Relaxed structures from a DFT study of interstitial H near the interface of amorphous SiO2 on amorphous InGaZnO4 (model 2)

They can include metastable forms and reference structures, such as a clean host or a free molecule. Learned potentials proposed many of the starting structures, and made any amorphous part.

A periodic cell (Ga20HIn20O150Si35Zn20, net moment 1 μB), relaxed in r2SCAN:
246
Lattice="11 0 0 0 11 0 0 0 26.7144" pbc="T T T"
In 8.4 5.781 0.108
In 10.97 9.013 0.059
Zn 9.012 1.141 0.237
O 6.972 1.444 0.16
O 3.501 9.022 0.158
Zn 10.717 3.495 0.615
O 7.231 3.949 0.554
O 6.701 6.898 0.748
O 6.776 9.475 0.903
Zn 5.884 0.171 0.997
O 9.725 10.523 0.99
Ga 2.524 10.493 1.105
Zn 2.64 7.531 1.24
O 9.704 7.779 1.281
Zn 2.345 2.518 1.726
O 3.943 6.211 1.68
O 4.21 0.026 1.792
O 9.529 2.388 1.79
O 1.412 9.151 1.809
O 1.013 4.043 2.013
O 9.074 5.304 2.105
O 1.607 0.821 2.157
In 8.465 9.21 2.264
Zn 10.549 0.701 2.45
Zn 10.685 6.548 2.365
In 7.883 3.415 2.594
In 5.706 6.63 2.587
O 1.473 6.807 2.933
O 3.524 3.297 2.961
In 2.823 5.213 3.18
O 6.588 1.976 3.359
O 7.455 7.618 3.452
Ga 4.55 10.237 3.46
O 8.924 10.798 3.536
O 6.742 5.045 3.644
Ga 1.609 8.564 3.634
O 3.515 8.73 3.692
O 6.353 10.169 3.747
In 0.044 3.583 3.79
Ga 8.478 5.962 3.845
Zn 4.804 2.37 4.021
Zn 1.904 0.804 4.264
O 0.149 1.614 4.253
Ga 7.348 0.647 4.432
O 9.134 4.046 4.409
O 4.427 6.231 4.402
O 10.054 6.72 4.428
O 3.846 0.6 4.489
O 0.902 9.989 4.614
Zn 10.067 0.065 5.15
O 1.527 4.613 5.075
Zn 6.873 8.659 5.107
Ga 5.715 5.12 5.331
Ga 3.703 7.692 5.433
O 1.776 7.749 5.534
O 8.621 1.327 5.649
O 4.551 3.62 5.594
O 5.015 8.989 5.943
Ga 2.749 3.59 6.128
In 0.228 6.298 6.127
O 6.641 6.712 6.121
O 8.305 9.543 6.084
O 6.164 0.935 6.227
O 2.348 1.773 6.28
In 9.034 3.23 6.423
O 7.026 4.202 6.404
In 4.293 0.044 6.507
Ga 1.076 9.447 6.456
O 10.966 10.935 6.927
O 3.969 6.641 6.998
O 9.541 5.282 7.119
Zn 7.852 0.364 7.285
Zn 6.142 2.661 7.255
Ga 7.729 5.771 7.316
O 2.679 9.855 7.253
Ga 0.873 1.448 7.404
O 10.881 2.99 7.441
O 10.86 8.282 7.435
Zn 5.55 7.724 7.475
Ga 9.039 8.811 7.564
O 2.792 4.078 7.897
O 8.029 2.248 8.123
O 1.072 6.063 8.178
Ga 2.977 5.924 8.337
O 8.212 7.372 8.357
O 4.398 0.602 8.584
Zn 0.084 4.433 8.738
Zn 3.326 2.451 8.841
O 8.355 10.095 8.768
O 5.406 3.028 8.999
O 5.415 8.743 9.017
O 1.65 1.373 9.078
O 7.195 5.216 9.062
Ga 0.662 7.773 9.213
In 3.525 9.694 9.164
O 2.578 7.72 9.54
O 4.218 5.761 9.745
Ga 8.579 2.679 9.8
Ga 8.731 6.138 9.799
Ga 5.657 4.613 9.901
O 0.49 9.525 10.016
Zn 9.818 10.517 10.001
O 9.912 1.454 10.162
O 9.454 4.349 10.178
O 10.362 6.999 10.25
In 7.017 8.92 10.292
In 5.258 1.327 10.428
Ga 0.65 1.908 10.495
O 0.952 3.771 10.71
O 3.666 2.639 10.823
O 7.345 2.152 11.105
Ga 3.734 7.053 11.086
O 3.466 10.54 11.065
O 7.926 7.103 11.169
O 6.088 10.615 11.301
O 8.726 9.698 11.508
Ga 2.606 3.879 11.572
In 1.546 10.042 11.738
O 5.918 4.733 11.75
O 5.331 7.87 11.796
Zn 10.512 4.611 11.929
O 0.87 1.035 12.078
O 3.064 5.605 12.166
In 9.715 7.902 12.25
O 2.712 8.183 12.298
In 7.665 0.379 12.39
Zn 6.954 3.366 12.686
In 6.745 6.437 12.743
In 4.38 9.598 12.751
O 10.845 6.233 12.872
Zn 1.635 6.74 13.063
O 2.427 3.407 13.333
O 0.239 9.08 13.265
O 6.179 1.782 13.45
O 8.116 4.733 13.519
O 10.323 3.411 13.627
In 4.243 4.42 13.81
O 8.193 7.602 13.835
O 2.398 10.443 13.805
O 8.945 0.696 13.876
In 0.939 2.025 13.887
O 5.527 10.443 14.215
O 5.355 6.271 14.317
Si 1.081 9.812 14.466
Si 9.183 4.085 14.588
Si 5.58 0.969 14.736
O 0.137 0.034 15.021
O 4.129 1.565 15.185
Si 9.494 10.97 15.175
O 2.048 6.375 15.258
Si 8.108 8.114 15.367
O 8.933 9.488 15.42
O 8.274 3.064 15.468
O 3.913 8.128 15.493
H 1.299 5.836 15.557
Si 5.259 7.214 15.633
O 1.613 2.451 15.733
O 1.354 8.853 15.739
O 9.892 5.025 15.753
O 6.528 8.184 15.769
O 6.569 1.149 16.025
Si 3.139 2.416 16.141
Si 2.462 7.76 16.106
O 3.852 3.952 16.18
O 9.167 0.812 16.506
Si 7.945 1.861 16.498
O 8.751 7.184 16.51
O 5.062 6.218 16.892
Si 9.373 5.825 17.084
Si 4.613 4.753 17.401
O 3.153 1.887 17.66
O 2.564 7.583 17.681
O 5.897 3.947 17.891
O 8.278 5.01 17.938
O 7.895 2.393 18.02
O 10.558 6.215 18.125
O 0.735 0.751 18.413
Si 7.371 3.82 18.541
O 3.599 4.879 18.633
Si 2.003 1.748 18.776
O 1.377 3.17 19.23
Si 2.568 7.936 19.265
O 9.86 9.753 19.264
O 2.989 9.465 19.536
Si 10.837 0.038 19.574
Si 10.836 6.548 19.704
O 1.108 7.535 19.799
O 2.867 1.096 19.987
O 3.628 7.039 20.067
O 7.356 3.857 20.151
Si 3.773 5.44 20.15
O 9.893 1.121 20.347
O 9.657 7.408 20.428
O 0.102 5.131 20.463
Si 1.232 3.97 20.634
Si 9.263 8.974 20.606
Si 2.537 10.633 20.575
O 5.23 5.205 20.729
O 0.939 10.52 20.66
O 2.625 4.714 21.016
O 7.67 9.04 20.961
Si 6.469 4.428 21.385
Si 9.365 0.579 21.792
O 0.948 2.85 21.767
O 9.793 9.965 21.836
O 7.743 0.53 21.89
O 3.165 10.54 22.029
Si 7.211 10.005 22.219
O 5.853 3.218 22.257
O 7.303 5.459 22.275
O 5.618 9.873 22.312
O 10.015 1.503 22.941
Si 4.392 10.612 23.053
Si 0.44 2.252 23.174
O 9.595 4.981 23.403
O 8.783 7.398 23.363
O 4.899 1.088 23.45
Si 8.235 5.872 23.531
Si 5.308 2.628 23.639
O 7.814 9.726 23.707
O 1.364 1.206 24.022
O 3.946 3.36 24.19
O 0.454 3.471 24.217
O 0.917 5.997 24.279
Si 8.845 8.661 24.38
O 3.875 9.898 24.393
Si 10.756 4.883 24.498
O 6.463 2.845 24.767
O 3.194 7.334 24.806
O 10.287 9.161 24.831
O 7.548 5.634 24.944
Si 2.032 6.361 25.395
Si 3.981 8.637 25.386
O 5.561 8.296 25.458
Si 1.194 1.252 25.652
Si 3.45 3.514 25.722
O 8.14 8.185 25.79
O 2.729 4.946 25.916
O 10.219 4.891 26.05
O 10.775 1.818 26.193
O 2.371 2.346 26.248
O 1.523 10.792 26.258
Si 6.361 2.91 26.389
O 1.277 7.135 26.596
Si 6.72 8.241 26.551
O 4.749 3.173 26.675

A periodic cell (Ga20HIn20O150Si35Zn20, charge +1), relaxed in r2SCAN:
246
Lattice="11 0 0 0 11 0 0 0 26.7144" pbc="T T T"
In 8.384 5.794 0.119
In 10.953 9.005 0.058
Zn 9.001 1.141 0.236
O 6.963 1.457 0.153
O 3.489 9.022 0.156
Zn 10.703 3.501 0.613
O 7.222 3.955 0.563
O 6.683 6.904 0.757
O 6.747 9.476 0.911
Zn 5.859 0.174 0.951
O 9.706 10.516 0.992
Ga 2.51 10.488 1.091
Zn 2.635 7.526 1.234
O 9.685 7.768 1.287
Zn 2.335 2.513 1.707
O 3.925 6.2 1.692
O 4.198 0.03 1.778
O 9.53 2.388 1.813
O 1.406 9.145 1.81
O 1.002 4.04 2.02
O 9.058 5.298 2.13
O 1.592 0.815 2.153
In 8.442 9.201 2.258
Zn 10.539 0.685 2.441
Zn 10.667 6.536 2.368
In 7.871 3.409 2.594
In 5.692 6.608 2.594
O 1.45 6.794 2.944
O 3.492 3.275 2.981
In 2.798 5.196 3.176
O 6.585 1.967 3.372
Ga 4.541 10.223 3.432
O 7.438 7.6 3.463
O 8.913 10.779 3.542
Ga 1.607 8.55 3.626
O 6.731 5.023 3.662
O 3.514 8.713 3.698
In 0.019 3.552 3.777
O 6.336 10.152 3.761
Ga 8.463 5.95 3.865
Zn 4.794 2.351 4.007
Zn 1.897 0.78 4.231
O 0.147 1.591 4.272
Ga 7.343 0.627 4.423
O 9.128 4.031 4.443
O 4.415 6.199 4.415
O 3.832 0.579 4.474
O 10.031 6.705 4.47
O 0.897 9.965 4.617
Zn 10.072 0.046 5.144
O 1.509 4.58 5.095
Zn 6.847 8.639 5.099
Ga 5.707 5.082 5.338
Ga 3.692 7.657 5.438
O 1.773 7.721 5.538
O 4.553 3.581 5.604
O 8.61 1.292 5.662
O 5.005 8.947 5.967
Ga 2.75 3.561 6.131
In 0.24 6.253 6.118
O 6.642 6.66 6.14
O 8.284 9.499 6.085
O 6.15 0.896 6.242
O 2.36 1.739 6.312
In 9.017 3.189 6.438
O 7.018 4.155 6.438
Ga 1.07 9.407 6.448
In 4.264 0.017 6.481
O 10.956 10.89 6.939
O 3.954 6.596 7.012
O 9.525 5.247 7.211
Zn 7.842 0.311 7.268
Zn 6.133 2.609 7.266
O 2.667 9.813 7.254
Ga 0.869 1.405 7.404
Ga 7.694 5.716 7.356
O 10.859 8.227 7.436
O 10.863 2.94 7.452
Zn 5.537 7.671 7.467
Ga 9.048 8.748 7.531
O 2.827 4.036 7.908
O 8.025 2.178 8.167
O 1.08 6.01 8.174
Ga 2.987 5.875 8.364
O 8.181 7.356 8.396
O 4.372 0.547 8.562
Zn 0.006 4.426 8.69
O 8.393 10.05 8.746
Zn 3.309 2.397 8.83
O 5.463 2.955 9.045
O 1.624 1.34 9.095
O 7.155 5.186 9.119
O 5.388 8.6 9.069
In 3.537 9.617 9.142
Ga 0.675 7.705 9.199
O 2.588 7.654 9.557
Ga 8.558 2.591 9.847
O 4.194 5.686 9.819
Ga 8.733 6.064 9.801
Zn 9.877 10.475 9.943
Ga 5.632 4.536 9.971
O 0.521 9.46 10.006
O 9.905 1.395 10.228
O 9.431 4.27 10.217
O 10.373 6.915 10.233
In 7.116 8.831 10.154
In 5.23 1.234 10.391
Ga 0.641 1.902 10.51
O 3.695 2.625 10.798
O 0.973 3.748 10.776
O 3.512 10.531 11.04
Ga 3.756 7.018 11.134
O 6.157 10.514 11.141
O 7.339 2.052 11.235
O 7.938 7.051 11.158
O 8.8 9.609 11.462
Ga 2.638 3.845 11.588
In 1.579 10.026 11.706
Zn 10.53 4.603 11.928
O 5.882 4.663 11.86
O 5.334 7.834 11.93
O 0.919 1.022 12.083
In 9.774 7.846 12.215
In 7.683 0.168 12.349
O 3.123 5.551 12.266
O 2.731 8.174 12.289
Zn 7.172 3.35 12.659
In 6.787 6.413 12.742
In 4.428 9.638 12.731
O 10.906 6.215 12.868
Zn 1.688 6.732 13.116
O 0.281 9.064 13.235
O 2.67 3.248 13.336
O 8.26 4.744 13.469
O 10.458 3.441 13.664
In 4.381 4.322 13.746
O 5.72 0.022 13.761
O 8.254 7.561 13.8
O 2.445 10.442 13.783
O 8.833 0.762 13.856
In 1.033 2.013 13.883
O 5.758 2.699 13.873
O 5.439 6.038 14.354
Si 1.102 9.823 14.427
Si 9.308 4.141 14.593
Si 5.535 1.322 14.745
O 0.11 0.046 14.918
Si 9.465 0 15.113
O 1.955 6.383 15.284
O 3.904 8.01 15.342
Si 8.097 8.118 15.307
O 8.886 9.515 15.328
O 4.041 1.413 15.357
O 8.402 3.13 15.479
H 1.149 5.922 15.572
Si 5.259 7.123 15.565
O 6.472 8.183 15.556
O 1.595 2.514 15.741
O 9.947 5.144 15.743
O 1.392 8.903 15.72
O 6.609 1.287 15.962
O 3.942 3.939 16.094
Si 2.464 7.766 16.072
Si 3.11 2.448 16.187
O 9.176 0.816 16.465
Si 8.009 1.927 16.483
O 8.661 7.226 16.514
O 5.096 6.227 16.889
Si 9.366 5.895 17.088
Si 4.648 4.745 17.373
O 2.647 7.667 17.64
O 3.113 2.038 17.73
O 5.932 3.946 17.87
O 8.3 5.033 17.926
O 7.954 2.423 18.012
O 10.541 6.317 18.119
O 0.712 0.812 18.42
Si 7.403 3.839 18.544
O 3.607 4.881 18.579
Si 1.956 1.821 18.826
Si 2.612 7.991 19.236
O 1.304 3.23 19.266
O 9.824 9.82 19.26
O 3.027 9.515 19.536
Si 10.822 0.083 19.58
Si 10.849 6.631 19.701
O 1.142 7.592 19.743
O 2.825 1.149 20.018
O 3.662 7.06 20.006
Si 3.782 5.459 20.1
O 7.373 3.871 20.15
O 9.901 1.174 20.37
O 9.682 7.484 20.44
O 0.098 5.222 20.473
Si 9.253 9.037 20.614
O 0.932 10.518 20.631
Si 2.528 10.665 20.579
Si 1.208 4.047 20.66
O 5.238 5.201 20.673
O 2.627 4.768 20.982
O 7.663 9.084 20.97
Si 6.462 4.44 21.375
Si 9.355 0.629 21.809
O 0.933 2.945 21.81
O 9.789 10.019 21.844
O 7.733 0.571 21.904
O 3.147 10.567 22.036
O 5.832 3.236 22.247
Si 7.2 10.043 22.23
O 7.28 5.472 22.279
O 5.607 9.906 22.314
O 10.001 1.555 22.957
Si 4.377 10.636 23.058
Si 0.425 2.301 23.198
O 9.571 4.995 23.421
O 8.751 7.413 23.368
O 4.882 1.11 23.462
Si 8.208 5.885 23.54
Si 5.294 2.651 23.636
O 7.804 9.752 23.715
O 1.352 1.239 24.024
O 3.932 3.383 24.19
O 0.432 3.493 24.27
O 0.892 6.018 24.283
Si 8.824 8.674 24.385
O 3.865 9.913 24.397
Si 10.73 4.908 24.519
O 6.452 2.87 24.762
O 3.174 7.346 24.798
O 10.271 9.164 24.835
O 7.524 5.65 24.955
Si 2.015 6.373 25.391
Si 3.966 8.644 25.378
O 5.544 8.295 25.456
Si 1.183 1.262 25.654
Si 3.438 3.53 25.722
O 8.122 8.202 25.8
O 2.712 4.959 25.918
O 10.201 4.918 26.075
O 10.765 1.819 26.211
O 2.362 2.356 26.256
O 1.511 10.798 26.251
Si 6.35 2.926 26.384
O 1.265 7.143 26.6
Si 6.698 8.244 26.553
O 4.739 3.187 26.676

A periodic cell (Ga20HIn20O150Si35Zn20, charge +1), relaxed in r2SCAN:
246
Lattice="11 0 0 0 11 0 0 0 26.7144" pbc="T T T"
In 8.394 5.851 0.13
In 10.974 9.026 0.052
O 3.474 9.051 0.116
Zn 9.014 1.163 0.243
O 6.983 1.493 0.17
Zn 10.71 3.53 0.618
O 7.217 3.995 0.577
O 6.642 6.937 0.749
O 6.752 9.508 0.915
Zn 5.875 0.212 0.954
O 9.723 10.534 0.991
Ga 2.527 10.499 1.099
Zn 2.655 7.545 1.225
O 9.699 7.78 1.268
Zn 2.35 2.525 1.724
O 3.931 6.222 1.721
O 4.22 0.025 1.783
O 9.55 2.409 1.825
O 1.442 9.149 1.828
O 1.022 4.054 2.022
O 9.074 5.327 2.115
O 1.617 0.823 2.166
In 8.457 9.214 2.241
Zn 10.56 0.694 2.443
Zn 10.693 6.572 2.365
In 7.88 3.434 2.579
In 5.698 6.645 2.611
O 3.499 3.28 3.013
O 1.469 6.811 2.972
In 2.807 5.208 3.19
O 6.608 1.974 3.359
Ga 4.572 10.226 3.437
O 7.457 7.622 3.453
O 8.94 10.776 3.539
Ga 1.671 8.562 3.642
O 6.743 5.051 3.661
O 3.574 8.704 3.717
In 0.029 3.546 3.768
Ga 8.484 5.976 3.845
O 6.364 10.157 3.787
Zn 4.823 2.352 4.013
Zn 1.925 0.792 4.251
O 0.157 1.587 4.266
Ga 7.374 0.637 4.408
O 9.136 4.057 4.406
O 10.05 6.75 4.436
O 3.871 0.578 4.483
O 4.427 6.201 4.468
O 0.954 9.966 4.642
Zn 10.087 0.036 5.144
O 1.534 4.593 5.073
Zn 6.9 8.655 5.117
Ga 5.742 5.099 5.344
Ga 3.745 7.652 5.505
O 8.629 1.304 5.642
O 4.593 3.581 5.616
O 1.842 7.732 5.574
O 5.039 8.955 6.005
Ga 2.77 3.542 6.087
In 0.283 6.3 6.066
O 6.686 6.724 6.131
O 8.321 9.544 6.109
O 6.173 0.939 6.252
O 2.361 1.727 6.264
In 9.004 3.212 6.384
In 4.312 0.018 6.492
O 7.045 4.218 6.451
Ga 1.125 9.438 6.478
O 10.97 10.902 6.935
O 9.577 5.296 7.087
O 4.027 6.611 7.141
Zn 7.856 0.37 7.276
Zn 6.131 2.662 7.263
O 10.873 2.983 7.334
Ga 7.78 5.806 7.317
O 2.714 9.836 7.303
Ga 0.858 1.444 7.368
Zn 5.622 7.715 7.511
O 10.917 8.262 7.451
Ga 9.125 8.846 7.562
O 2.818 3.99 7.865
O 8.056 2.25 8.148
O 1.116 6.049 8.169
Ga 2.979 5.787 8.373
O 8.315 7.407 8.389
Zn 10.927 4.501 8.528
O 4.461 0.563 8.583
Zn 3.328 2.337 8.796
O 8.441 10.138 8.776
O 1.601 1.394 9.044
O 5.41 3.042 9.024
O 7.148 5.353 9.062
O 5.497 8.699 9.08
Ga 0.699 7.726 9.22
In 3.615 9.651 9.18
O 2.63 7.697 9.65
Ga 8.643 2.686 9.819
Ga 8.733 6.178 9.843
Ga 5.703 4.624 9.901
O 3.942 5.414 10.015
O 0.498 9.472 10.007
Zn 9.929 10.619 9.971
O 9.52 4.385 10.053
In 7.16 8.985 10.242
O 10.016 1.536 10.253
O 10.468 6.859 10.3
In 5.333 1.311 10.406
Ga 0.768 2.079 10.52
O 3.571 2.401 10.804
O 1.22 3.872 10.857
O 7.361 2.169 11.098
O 3.542 10.529 11.082
Ga 3.58 7.101 11.242
O 7.951 7.174 11.211
O 6.176 10.594 11.345
Ga 3.082 4.119 11.36
O 8.824 9.782 11.498
Zn 10.918 5.121 11.572
O 5.96 4.769 11.71
In 1.574 10.05 11.684
O 5.259 7.761 11.851
O 1.102 1.091 12.011
O 2.758 5.774 12.309
In 7.761 0.457 12.403
In 9.654 8.039 12.368
O 2.721 8.352 12.447
Zn 6.827 3.386 12.726
In 4.535 9.587 12.717
In 6.728 6.422 12.795
O 10.773 6.406 12.947
O 3.701 3.479 13.057
In 2.541 1.764 13.296
O 0.315 9.238 13.297
Zn 1.452 7.141 13.37
O 6.216 1.758 13.487
O 8.002 4.753 13.569
O 10.308 3.574 13.808
O 9.014 0.784 13.888
O 8.156 7.632 13.897
O 2.442 10.695 13.855
In 3.523 5.127 14.236
H 0.098 3.346 14.33
O 5.496 10.456 14.284
O 5.316 6.298 14.439
Si 1.12 10.005 14.526
Si 9.06 4.18 14.677
Si 5.612 0.98 14.786
O 1.895 2.919 14.954
O 0.166 0.087 15.213
Si 9.544 0.074 15.207
O 4.117 1.602 15.166
O 2.216 6.482 15.158
Si 8.162 8.194 15.427
O 8.944 9.581 15.352
O 8.149 3.109 15.493
O 4.042 8.264 15.685
O 1.495 8.922 15.658
Si 5.324 7.284 15.761
O 9.727 5.094 15.853
O 6.599 8.228 15.861
Si 3.099 2.616 15.963
O 6.512 1.195 16.119
Si 2.541 7.79 16.095
O 3.934 4.061 16.178
O 9.113 0.868 16.538
Si 7.906 1.921 16.555
O 8.854 7.345 16.6
O 5.137 6.265 17.01
Si 9.312 5.921 17.186
O 2.655 2.048 17.361
Si 4.649 4.807 17.485
O 2.488 7.579 17.679
O 5.86 3.909 17.975
O 8.131 5.165 17.994
O 7.934 2.489 18.064
O 10.492 6.191 18.254
O 0.505 0.839 18.388
Si 7.356 3.887 18.604
Si 1.776 1.828 18.683
O 3.566 4.881 18.652
O 1.241 3.237 19.257
Si 2.516 7.949 19.259
O 9.783 9.781 19.32
O 2.945 9.479 19.524
Si 10.722 0.093 19.604
O 2.818 1.124 19.704
Si 10.798 6.577 19.806
O 1.068 7.57 19.841
O 3.58 7.049 20.062
O 7.351 3.899 20.211
Si 3.732 5.455 20.174
O 9.794 1.162 20.407
O 9.627 7.445 20.526
Si 2.51 10.727 20.467
O 0.07 5.181 20.602
O 0.912 10.634 20.623
Si 1.179 3.997 20.69
O 5.195 5.222 20.743
Si 9.221 9.006 20.675
O 2.598 4.708 21.036
O 7.63 9.068 21.022
Si 6.426 4.451 21.426
O 0.931 2.841 21.794
Si 9.308 0.611 21.86
O 9.769 10.007 21.889
O 3.187 10.785 21.908
O 7.688 0.557 21.967
O 5.804 3.22 22.269
O 7.235 5.481 22.337
O 5.56 9.894 22.325
Si 7.153 10.029 22.27
O 9.977 1.532 23
Si 4.332 10.667 23.022
Si 0.412 2.266 23.207
O 9.554 4.998 23.434
O 8.748 7.417 23.394
O 4.894 1.087 23.546
Si 8.196 5.893 23.569
Si 5.288 2.641 23.667
O 7.76 9.74 23.753
O 1.345 1.223 24.047
O 3.922 3.374 24.212
O 0.432 3.494 24.24
O 0.895 6.014 24.292
O 3.735 9.865 24.283
Si 8.81 8.682 24.404
Si 10.728 4.905 24.515
O 6.451 2.897 24.78
O 3.2 7.31 24.816
O 10.255 9.184 24.844
O 7.518 5.665 24.988
Si 3.942 8.663 25.335
Si 2.018 6.364 25.403
O 5.54 8.397 25.432
Si 1.178 1.265 25.672
Si 3.435 3.526 25.743
O 8.113 8.206 25.821
O 2.699 4.948 25.946
O 10.202 4.923 26.072
O 10.766 1.843 26.218
O 2.367 2.346 26.276
O 1.491 10.802 26.277
Si 6.356 2.958 26.4
Si 6.675 8.281 26.55
O 1.275 7.152 26.606
O 4.74 3.194 26.697

A periodic cell (Ga20HIn20O150Si35Zn20, charge +1), relaxed in r2SCAN:
246
Lattice="11 0 0 0 11 0 0 0 26.7144" pbc="T T T"
O 4.772 3.174 0
In 8.428 5.784 0.093
In 0.014 9.028 0.055
Zn 9.042 1.157 0.242
O 7.007 1.454 0.185
O 3.548 9.045 0.161
Zn 10.756 3.507 0.616
O 7.257 3.961 0.558
O 6.729 6.903 0.74
O 6.832 9.481 0.9
Zn 5.913 0.158 0.978
O 9.769 10.541 0.987
Ga 2.562 10.514 1.106
Zn 2.687 7.562 1.252
O 9.752 7.802 1.288
Zn 2.374 2.543 1.742
O 3.98 6.235 1.701
O 4.247 0.047 1.795
O 9.569 2.411 1.8
O 1.461 9.172 1.82
O 1.045 4.076 2.021
O 9.105 5.33 2.104
O 1.644 0.84 2.165
Zn 10.735 6.559 2.347
In 8.518 9.23 2.26
Zn 10.592 0.723 2.443
In 7.922 3.446 2.591
In 5.747 6.656 2.591
O 3.519 3.308 3.025
O 1.506 6.834 2.957
In 2.855 5.243 3.19
O 6.631 2.014 3.373
O 7.49 7.645 3.451
Ga 4.587 10.261 3.461
O 8.966 10.824 3.529
Ga 1.654 8.594 3.64
O 6.781 5.075 3.657
O 3.561 8.75 3.711
In 0.08 3.606 3.794
Ga 8.519 5.998 3.838
O 6.389 10.195 3.758
Zn 4.849 2.39 4.033
Zn 1.95 0.838 4.258
O 0.183 1.639 4.258
Ga 7.4 0.669 4.407
O 9.175 4.088 4.419
O 4.46 6.253 4.433
O 10.086 6.756 4.442
O 3.893 0.62 4.496
O 0.944 10.017 4.623
Zn 10.109 0.093 5.143
O 1.557 4.654 5.089
Zn 6.904 8.683 5.103
Ga 5.762 5.151 5.336
Ga 3.744 7.714 5.457
O 8.652 1.354 5.643
O 4.613 3.641 5.617
O 1.824 7.784 5.555
O 5.052 9.016 5.968
Ga 2.799 3.617 6.103
In 0.284 6.338 6.111
O 6.673 6.756 6.144
O 8.345 9.568 6.06
O 2.379 1.807 6.236
O 6.191 0.981 6.256
In 9.041 3.267 6.406
O 7.061 4.252 6.438
In 4.335 0.072 6.514
Ga 1.121 9.489 6.46
O 0.003 10.974 6.934
O 3.999 6.685 7.059
O 9.57 5.351 7.175
Zn 7.878 0.417 7.265
Zn 6.151 2.707 7.283
Ga 7.744 5.822 7.345
O 2.719 9.891 7.269
Ga 0.905 1.511 7.354
O 10.899 3.048 7.403
O 10.905 8.316 7.441
Zn 5.576 7.776 7.497
Ga 9.095 8.844 7.525
O 2.85 4.085 7.876
O 8.044 2.308 8.12
O 1.119 6.109 8.205
Ga 3.011 5.897 8.358
O 8.214 7.464 8.396
O 4.45 0.628 8.612
Zn 10.986 4.545 8.648
O 8.445 10.165 8.724
Zn 3.395 2.487 8.851
O 1.705 1.45 9.015
O 5.459 3.044 9.072
O 7.191 5.293 9.096
O 5.434 8.76 9.071
Ga 0.703 7.814 9.224
In 3.542 9.743 9.181
O 2.621 7.769 9.616
Ga 8.615 2.729 9.786
Ga 8.745 6.187 9.829
O 4.125 5.673 9.87
Zn 9.975 10.595 9.891
Ga 5.677 4.646 9.95
O 0.622 9.585 9.995
O 9.978 1.53 10.062
In 7.176 8.97 10.141
O 9.5 4.402 10.18
O 10.359 7.091 10.246
Ga 0.705 2.042 10.397
In 5.263 1.321 10.497
O 1.05 3.839 10.825
O 3.663 2.633 10.866
O 7.439 2.149 11.136
Ga 3.655 7.103 11.126
O 3.541 10.644 11.091
O 7.9 7.154 11.182
O 6.193 10.574 11.297
O 8.868 9.761 11.41
Ga 2.756 3.979 11.612
O 5.973 4.706 11.794
O 5.283 7.77 11.836
In 1.601 10.134 11.774
O 0.835 1.074 11.922
Zn 10.614 4.651 11.968
O 2.931 5.749 12.242
In 9.671 7.952 12.239
In 7.814 0.402 12.31
O 2.742 8.379 12.396
In 4.599 9.605 12.604
Zn 6.959 3.339 12.745
In 6.686 6.412 12.747
O 10.79 6.3 12.879
Zn 1.441 7.139 13.217
O 0.272 9.108 13.31
O 6.091 1.75 13.366
O 2.607 3.483 13.413
O 10.455 3.242 13.623
In 1.179 1.954 13.73
O 8.17 4.505 13.732
O 8.163 7.5 13.814
O 2.023 10.957 13.948
In 3.477 5.17 14.228
O 8.353 10.94 14.151
O 5.223 10.484 14.292
O 5.299 6.238 14.438
Si 0.899 9.978 14.567
Si 5.442 1.018 14.667
Si 9.304 3.792 14.666
O 3.988 1.709 15.094
O 2.15 6.546 15.088
O 10.791 10.998 15.178
Si 8.167 7.795 15.407
Si 9.232 10.55 15.405
O 8.563 2.614 15.517
O 4.02 8.279 15.588
O 1.62 2.712 15.738
Si 5.294 7.298 15.712
O 1.455 9.001 15.716
O 9.233 8.959 15.698
O 6.626 8.171 15.78
O 10.095 4.64 15.87
O 6.327 1.293 16.005
Si 2.514 7.838 16.031
H 1.019 3.394 16.081
Si 3.224 2.566 16.18
O 3.898 4.095 16.208
O 8.513 6.571 16.382
Si 7.809 1.619 16.56
O 8.693 0.283 16.726
O 5.061 6.347 17.002
Si 9.488 5.526 17.115
Si 4.745 4.847 17.463
O 3.127 1.952 17.632
O 2.527 7.568 17.608
O 6.094 4.067 17.734
O 7.747 2.184 18.068
O 8.619 4.64 18.133
O 10.579 6.257 18.067
O 0.746 0.813 18.408
Si 7.426 3.667 18.581
O 3.769 4.779 18.716
Si 2.026 1.773 18.812
O 1.43 3.211 19.24
Si 2.574 7.938 19.183
O 9.894 9.781 19.252
O 2.996 9.47 19.462
Si 10.857 0.066 19.573
Si 10.848 6.572 19.659
O 1.129 7.544 19.765
O 2.933 1.089 19.953
O 3.656 7.05 19.966
O 7.224 3.743 20.163
Si 3.818 5.473 20.196
O 9.922 1.149 20.352
O 0.105 5.152 20.421
O 9.674 7.431 20.387
Si 2.582 10.618 20.537
Si 1.246 4.017 20.648
Si 9.293 8.998 20.592
O 0.983 10.556 20.633
O 5.247 5.297 20.857
O 2.628 4.782 21.027
O 7.705 9.065 20.96
Si 6.457 4.41 21.427
Si 9.405 0.596 21.802
O 0.979 2.886 21.771
O 9.84 9.984 21.82
O 7.785 0.545 21.911
O 3.217 10.512 21.982
Si 7.254 10.017 22.232
O 5.811 3.222 22.294
O 7.402 5.39 22.254
O 5.663 9.882 22.332
O 10.065 1.52 22.945
Si 4.411 10.599 23.047
Si 0.487 2.271 23.185
O 8.811 7.388 23.347
O 9.673 4.988 23.403
O 4.881 1.079 23.47
Si 8.296 5.85 23.52
Si 5.293 2.616 23.675
O 7.87 9.723 23.71
O 1.408 1.218 24.029
O 3.941 3.356 24.231
O 0.517 3.482 24.237
O 0.978 6.007 24.3
Si 8.89 8.643 24.374
O 3.868 9.871 24.368
Si 10.816 4.894 24.514
O 6.461 2.83 24.788
O 3.26 7.312 24.845
O 10.334 9.136 24.825
O 7.594 5.607 24.924
Si 2.079 6.364 25.43
Si 4.022 8.641 25.39
O 5.611 8.338 25.452
Si 1.222 1.259 25.66
Si 3.468 3.517 25.765
O 8.185 8.161 25.785
O 2.751 4.946 25.974
O 10.263 4.906 26.059
O 10.801 1.828 26.193
O 2.392 2.345 26.284
O 1.548 10.798 26.265
Si 6.382 2.913 26.41
Si 6.766 8.248 26.547
O 1.319 7.152 26.619
